Relaxed structures: Mg3Si on amorphous HfSiO4

The learned potential PET-MAD made the oxide and the electrode by melting and quenching. DFT then relaxed the atoms toward forces of 0.1 eV/Å.

A periodic stack of oxide and electrode (Hf19Mg44O76Si33), relaxed in r2SCAN:
172
Lattice="10.5 0 0 0 10.5 0 0 0 26.1673" pbc="T T T"
O 5.034 3.775 0.099
O 7.096 5.295 0.129
Si 6.245 6.699 0.091
O 3.09 8.318 0.125
Si 3.443 4.109 0.206
Si 2.688 9.885 0.231
Si 6.647 3.731 0.268
O 3 5.675 0.398
O 7.206 7.917 0.528
O 10.333 5.996 0.807
O 6.555 0.192 0.874
O 3.821 0.252 0.976
Si 10.175 10.19 0.97
Si 3.483 7.061 1.105
O 5.082 6.798 1.241
O 1.34 10.166 1.204
O 7.299 3.157 1.628
O 3.004 3.375 1.587
O 9.416 9.011 1.75
Si 5.188 0.346 1.831
O 9.875 1.028 1.846
Hf 7.478 9.054 2.121
O 0.131 3.254 2.329
O 2.78 7.435 2.491
Hf 0.083 5.211 2.584
O 5.383 9.448 2.705
Hf 8.698 2.498 2.802
O 5.062 1.553 2.852
Si 3.017 3.826 3.126
Hf 1.053 1.239 3.163
O 7.802 0.415 3.297
O 2.006 5.063 3.338
O 8.935 4.476 3.68
O 2.547 2.426 3.881
O 4.413 4.067 3.896
O 7.194 7.973 3.853
O 0.264 6.762 4.005
O 4.637 6.855 4.448
Hf 2.49 7.052 4.437
O 1.335 10.378 4.409
O 10.069 1.859 4.465
O 7.42 2.513 4.638
Hf 5.152 8.791 4.653
Si 7.326 0.855 4.783
Hf 4.527 2.079 4.779
O 5.825 0.37 5.148
O 3.26 8.901 5.114
Si 7.461 7.394 5.377
O 7.104 5.78 5.549
Hf 8.497 4.233 5.607
Si 10.308 6.926 5.576
O 8.962 7.8 5.769
O 8.399 0.405 5.906
Hf 4.811 5.289 5.852
O 2.897 5.697 5.894
Si 9.703 1.375 6.006
O 9.931 5.455 6.143
O 3.384 1.153 6.15
O 1.131 7.653 6.163
O 6.345 8.207 6.23
O 5.011 3.323 6.272
Hf 2.118 10.168 6.404
O 0.401 0.74 6.841
O 9.33 2.765 6.788
Mg 2.255 6.594 7.64
Mg 3.824 2.287 7.859
Mg 5.613 7.558 8.185
Mg 0.367 2.335 8.38
Si 3.109 8.919 8.656
Si 2.103 4.288 8.863
Mg 4.777 4.695 9.39
Si 2.233 0.535 9.482
Si 5.675 2.068 9.842
Si 7.729 8.461 9.822
Mg 0.161 8.813 9.803
Mg 7.903 0.551 10.059
Mg 5.086 9.832 10.211
Mg 0.181 5.613 10.369
Si 0.013 0.955 10.591
Mg 2.878 7.08 10.678
Mg 6.9 6.252 10.944
Si 3.653 1.714 11.104
Si 2.492 4.065 11.227
Mg 7.273 3.13 11.807
Si 6.957 9.04 12.106
Mg 0.209 3.002 12.316
Mg 9.377 7.747 12.265
Mg 4.601 5.053 12.401
Mg 1.976 10.273 12.374
Si 8.978 5.065 12.464
Mg 9.072 0.468 12.935
Mg 5.367 0.553 12.98
Mg 4.372 8.049 13.123
Mg 1.596 5.958 13.171
Mg 3.015 2.594 13.634
Mg 6.856 6.168 13.907
Mg 5.817 3.067 14.581
Mg 0.219 8.989 14.719
Mg 7.595 9.072 14.717
Mg 8.953 3.162 14.943
Mg 9.704 6.119 15.016
Mg 0.743 1.376 15.116
Mg 3.178 10.022 15.124
Mg 4.238 5.378 15.564
Mg 1.306 4.264 15.872
Mg 2.057 7.182 16.027
Si 7.129 4.701 16.148
Si 7.598 7.029 16.443
Mg 5.169 8.145 16.356
Mg 5.965 0.693 16.478
Mg 8.961 0.364 16.682
Mg 2.983 1.967 16.824
Si 5.125 3.47 17.297
Mg 1.301 9.909 17.464
Mg 9.92 7.54 17.719
Mg 7.679 2.825 17.848
Si 4.035 10.048 17.805
Hf 0.123 2.501 18.212
Mg 5.853 5.946 18.315
Mg 2.946 4.561 18.632
Mg 3.298 7.628 18.738
O 9.149 3.839 19.026
Mg 4.431 1.671 19.458
O 9.392 6.621 19.493
O 10.362 1.433 19.919
Si 8.677 5.105 19.897
O 7.053 5.216 19.897
O 2.741 1.277 20.602
Mg 1.291 10.463 20.593
O 3.696 3.647 20.689
O 7.892 0.653 20.831
O 5.942 2.423 20.799
Hf 5.488 4.526 21.137
Si 9.806 6.883 21.108
Si 9.364 1.268 21.191
O 9.286 5.34 21.439
O 0.856 7.175 21.384
Si 6.539 1.144 21.604
Si 2.838 2.564 21.576
O 5.361 0.047 21.752
O 8.905 8.003 21.841
O 9.151 2.66 21.972
O 1.516 3.365 22.034
O 10.196 0.176 22.068
O 4.533 5.811 22.422
O 1.988 9.666 22.481
O 6.452 7.659 22.604
O 6.787 4.439 22.653
O 3.506 1.921 22.932
Hf 1.914 7.566 23.006
O 7.039 1.576 23.134
Hf 3.868 10.459 23.089
Si 7.921 8.064 23.152
Si 5.119 7.043 23.276
O 3.898 8.153 23.262
Hf 8.151 3.434 23.463
O 7.853 9.533 23.839
Hf 1.092 3.627 23.912
Hf 0.463 10.42 23.927
O 1.351 5.837 23.958
O 0.329 1.848 24.238
O 8.48 6.998 24.236
O 0.524 8.226 24.284
O 9.716 4.454 24.388
O 5.181 10.487 24.596
O 5.479 6.761 24.838
Hf 6.967 0.463 24.884
O 2.356 10.408 24.912
Hf 10.173 6.379 25.027
O 2.596 3.529 25.169
O 7.284 2.725 25.292
O 9.729 10.325 25.616

A periodic stack of oxide and electrode (Hf19Mg44O76Si33), relaxed in r2SCAN:
172
Lattice="10.5 0 0 0 10.5 0 0 0 26.4246" pbc="T T T"
O 5.978 1.284 0.02
Si 9.316 7.056 0.011
Hf 5.566 3.429 0.179
O 3.694 0.217 0.411
Si 3.771 5.871 0.36
O 8.855 8.635 0.36
O 8.928 1.11 0.55
O 5.862 9.208 0.588
O 5.197 6.595 0.699
Si 5.205 0.161 0.973
Hf 1.879 0.106 1.233
O 4.044 4.221 1.247
O 1.744 8.535 1.196
O 2.599 6.097 1.549
O 9.046 6.364 1.48
Si 5.572 7.895 1.562
O 0.216 4.11 1.829
O 6.605 4.068 1.979
Hf 2.142 3.855 2.06
Si 9.103 1.024 2.167
O 2.237 1.879 2.384
O 0.124 0.44 2.514
O 5.276 0.438 2.541
O 6.882 7.679 2.458
O 4.31 8.293 2.495
Hf 8.666 8.373 2.595
O 8.171 10.262 2.592
Hf 9.011 4.44 2.703
O 8.823 2.443 2.868
Hf 2.31 7.609 2.948
O 2.489 9.74 3.219
Si 5.972 4.372 3.48
O 0.257 7.961 3.458
O 5.15 5.794 3.627
O 2.268 4.508 3.905
Hf 4.526 9.912 4.047
Hf 1.417 0.784 4.242
O 5.167 3.18 4.184
O 9.904 5.252 4.288
O 7.352 4.675 4.37
O 3.24 7.215 4.707
O 8.648 8.578 4.704
Si 4.818 6.808 4.877
O 5.553 8.276 4.922
O 3.319 0.827 4.97
Si 10.265 8.466 4.982
O 1.011 2.513 5.059
O 5.815 0.335 5.346
Si 1.931 3.814 5.33
O 0.482 9.859 5.329
Hf 4.792 2.035 5.841
Si 10.229 5.653 5.815
Mg 7.024 9.276 5.914
O 0.073 7.239 5.993
O 5.41 6.043 6.228
O 3.224 3.535 6.258
O 1.074 4.851 6.315
Hf 7.011 4.795 6.438
O 6.417 3.009 6.759
O 8.965 5.311 6.798
Mg 2.64 4.626 7.979
Si 4.063 1.2 8.428
Mg 5.458 6.815 8.367
Mg 2.395 9.642 8.486
Si 7.63 8.584 8.551
Mg 6.373 2.337 8.695
Mg 8.852 6.087 8.773
Si 2.908 7.1 9.139
Mg 8.515 0.536 9.468
Si 0.61 0.849 9.503
Mg 5.59 9.997 9.69
Mg 10.136 8.597 9.825
Si 3.905 3.154 9.861
Mg 6.591 4.725 10.173
Si 0.886 6.11 10.19
Mg 1.108 3.333 10.591
Mg 2.927 0.819 10.876
Mg 4.093 5.844 11.23
Mg 7.107 7.611 11.169
Mg 2.179 8.282 11.527
Mg 9.212 5.329 11.632
Mg 8.106 2.498 11.795
Mg 10.421 0.406 11.999
Mg 5.016 2.596 12.306
Mg 4.703 9.623 12.626
Mg 9.885 8.052 12.895
Mg 6.49 5.2 13.104
Mg 1.507 5.471 13.078
Si 10.211 3.53 13.414
Mg 7.12 0.393 13.774
Si 3.978 4.497 13.967
Mg 3.813 7.283 14.259
Mg 1.818 9.828 14.374
Mg 2.029 2.803 14.625
Mg 6.846 7.976 14.571
Mg 9.873 1.22 14.787
Mg 9.269 5.84 14.88
Si 1.085 7.339 14.971
Mg 7.903 3.215 15.07
Mg 5.074 2.406 15.478
Mg 4.755 9.951 15.567
Mg 9.521 8.845 15.742
Mg 5.939 5.264 16.009
Mg 2.808 5.625 16.404
Si 2.921 1.221 16.726
Si 4.881 7.54 16.805
Mg 7.53 0.309 16.927
Mg 0.471 0.391 17.423
Si 9.124 2.357 17.445
Si 8.688 4.76 17.437
Mg 0.12 6.683 17.541
Mg 7.457 7.36 17.662
Mg 1.02 3.515 17.895
Mg 3.74 9.479 18.331
Si 9.329 9.079 18.467
Mg 6.703 3.052 18.556
Si 3.398 1.918 18.892
O 4.635 2.945 19.391
O 1.982 2.501 19.659
O 3.772 0.539 19.774
O 3.242 8.646 20.038
O 7.028 2.899 20.661
Mg 9.687 10.317 20.802
O 1.902 6.376 20.925
Si 3.198 7.354 20.957
O 4.573 6.498 21.058
O 9.917 1.817 21.364
Hf 5.111 2.945 21.359
Hf 1.392 2.172 21.564
Hf 3.519 10.193 21.643
O 8.02 0.091 21.96
O 1.506 0.132 22.055
O 3.443 1.977 22.052
Hf 8.111 2.169 22.163
O 1.47 4.08 22.232
Si 1.229 5.673 22.233
O 5.498 9.787 22.224
O 6.689 5.634 22.421
O 10.227 6.156 22.446
O 3.099 8.175 22.389
Si 5.146 5.964 22.495
O 4.423 4.466 22.629
O 7.754 8.085 22.695
Si 7.033 9.516 22.699
O 6.071 1.933 22.868
Hf 8.399 6.257 23.208
O 8.527 3.964 23.316
O 2.243 5.944 23.544
O 4.663 6.919 23.717
Si 3.06 7.364 23.949
O 3.518 10.481 23.853
O 1.398 2.24 23.959
Hf 3.098 3.829 24.142
O 1.745 8.389 24.245
Hf 5.228 0.823 24.3
O 8.286 1.702 24.349
O 6.867 9.962 24.327
O 9.996 10.061 24.365
Hf 1.433 10.483 24.368
Si 8.456 3.257 24.8
O 4.404 2.55 24.946
O 8.504 6.478 25.154
O 4.216 4.96 25.439
Si 0.829 2.711 25.468
O 9.894 3.417 25.521
Hf 8.519 10.36 25.539
O 7.234 3.842 25.653
O 3.037 7.197 25.719
O 1.94 3.777 25.922
O 0.365 7.128 26.009
Si 1.571 8.263 25.988
O 1.041 1.244 26.137

A periodic stack of oxide and electrode (Hf19Mg44O76Si33), relaxed in r2SCAN:
172
Lattice="10.5 0 0 0 10.5 0 0 0 27.1957" pbc="T T T"
O 9.449 3.648 -0.001
Hf 1.806 9.158 0.16
O 3.867 9.903 0.246
O 1.95 3.092 0.341
Si 8.902 8.915 0.355
Hf 7.66 4.179 0.587
O 8.589 0.002 0.658
O 5.719 7.812 0.697
O 1.368 0.322 1.046
O 4.351 1.753 1.133
Hf 0.316 4.455 1.08
O 2.843 7.795 1.488
O 7.264 2.25 1.649
O 8.6 8.029 1.657
Si 7.695 0.67 1.808
Hf 2.253 1.828 1.854
Hf 4.853 9.045 1.946
O 5.774 4.438 2.019
O 8.924 5.098 1.972
O 6.292 10.469 2.255
O 0.727 6.279 2.381
O 0.544 2.92 2.533
Hf 5.389 2.527 2.792
Si 1.958 7.282 2.761
O 3.402 10.184 2.911
Hf 9.194 6.759 3.075
O 8.698 0.59 3.162
O 3.431 2.976 3.23
O 1.19 8.69 3.246
Hf 5.497 5.749 3.575
O 5.293 7.942 3.598
O 7.283 6.421 3.841
O 2.955 6.708 3.928
Si 2.151 9.884 3.888
O 1.566 0.926 3.963
Hf 10.316 2.157 4.285
O 8.674 8.559 4.287
O 6.086 3.893 4.441
Si 8.609 10.154 4.517
O 5.017 1.509 4.575
O 8.573 2.969 4.622
O 9.729 6.034 4.906
Hf 3.118 2.42 5.225
O 7.148 10.148 5.248
Hf 6.763 8.019 5.257
O 2.554 9.31 5.321
O 9.726 0.394 5.433
O 1.089 3.109 5.461
Si 7.29 3.438 5.476
O 5.249 6.358 5.592
Hf 3.584 7.661 5.713
O 3.459 4.153 6.006
O 5.171 8.967 6.228
Hf 5.526 0.546 6.317
O 7.72 4.743 6.326
Si 8.913 5.878 6.288
O 6.75 2.314 6.518
O 3.661 1.205 6.748
Hf 1.507 4.809 6.736
O 8.025 7.219 6.701
O 2.512 6.608 6.977
Mg 4.838 5.104 7.161
O 10.053 5.384 7.332
Mg 9.602 0.123 7.498
Mg 7.122 2.275 8.588
Mg 3.171 1.408 8.697
Mg 7.868 7.611 8.909
Si 1.905 3.772 8.988
Mg 9.769 4.472 9.135
Mg 2.543 6.589 9.289
Si 5.29 6.447 9.433
Mg 0.219 1.735 9.794
Mg 0.245 9.037 9.817
Mg 4.434 3.951 9.943
Mg 7.92 10.373 10.157
Si 9.791 6.352 10.899
Mg 5.242 1.164 11.01
Mg 5.406 8.691 10.963
Mg 7.152 5.668 11.188
Mg 8.457 2.722 11.541
Mg 1.349 4.547 11.539
Mg 2.394 0.243 11.636
Si 9.976 0.34 11.966
Mg 4.1 6.077 11.971
Mg 1.5 7.603 12.032
Si 5.926 3.529 12.218
Mg 8.812 8.323 12.245
Si 3.529 3.032 12.341
Mg 7.187 0.144 13.193
Mg 3.764 8.869 13.481
Mg 9.428 5.275 13.586
Mg 6.339 7.351 13.659
Mg 4.266 1.212 14.11
Si 7.307 3.09 14.091
Mg 9.757 2.004 14.34
Mg 0.737 9.791 14.333
Mg 4.957 4.559 14.523
Mg 1.839 3.772 14.6
Mg 1.755 6.958 15.183
Si 5.715 9.556 15.28
Mg 8.463 8.26 15.383
Mg 7.527 4.994 15.964
Mg 6.88 1.361 16.088
Si 9.336 0.066 16.338
Si 9.889 6.125 16.374
Si 3.343 5.339 16.497
Mg 5.494 7.127 16.53
Mg 3.298 9.936 16.465
Mg 3.647 2.716 16.669
Mg 0.971 1.472 16.939
Mg 0.371 8.612 17.237
Mg 1.053 4.636 17.744
Mg 3.069 7.465 18.16
Si 5.496 1.903 18.292
Mg 7.334 9.763 18.282
Mg 8.085 6.584 18.383
Si 3.137 1.038 18.707
Mg 4.835 4.893 18.71
Si 5.713 7.522 19.253
Mg 4.614 9.819 19.928
O 0.712 4.826 19.992
O 3.42 4.162 20.256
O 8.883 6.468 20.252
O 7.678 9.725 20.388
Hf 4.61 2.434 20.638
O 8.748 3.853 20.591
Si 9.714 5.144 20.727
Si 2.066 4.655 21.006
O 5.509 0.589 21.309
O 6.186 3.451 21.292
Si 7.103 0.253 21.538
Hf 7.619 7.897 21.471
O 8.023 1.564 21.597
Si 7.721 3.152 21.65
O 2.302 6.116 21.658
O 1.667 3.548 22.114
O 10.103 5.263 22.276
O 6.167 7.191 22.616
O 2.412 8.541 22.697
O 9.098 7.591 22.804
O 7.306 9.743 22.823
Si 2.345 6.967 23.039
O 8.026 3.658 23.164
O 2.045 1.272 23.335
O 3.94 3.095 23.261
Si 2.316 2.852 23.425
Si 9.901 6.355 23.449
O 3.763 6.538 23.793
Si 5.391 6.605 23.89
O 0.957 6.673 23.9
Hf 2.832 10.052 23.882
O 6.287 1.562 24.135
O 6.066 5.09 24.106
O 4.722 9.722 24.18
Si 7.656 4.562 24.437
O 8.863 5.654 24.565
Hf 6.463 10.258 24.686
O 1.779 3.522 24.813
Hf 5.123 3.055 24.853
O 5.825 7.415 25.246
O 2.002 9.441 25.469
O 3.967 1.558 25.708
O 7.151 3.657 25.727
O 3.958 4.238 26.071
Si 2.361 4.098 26.24
O 7.794 8.539 26.36
O 6.114 0.407 26.632
Si 6.641 7.365 26.657
O 1.446 5.317 26.826
Si 4.59 0.785 26.977
O 7.292 5.954 27.003
O 10.411 8.647 27.12
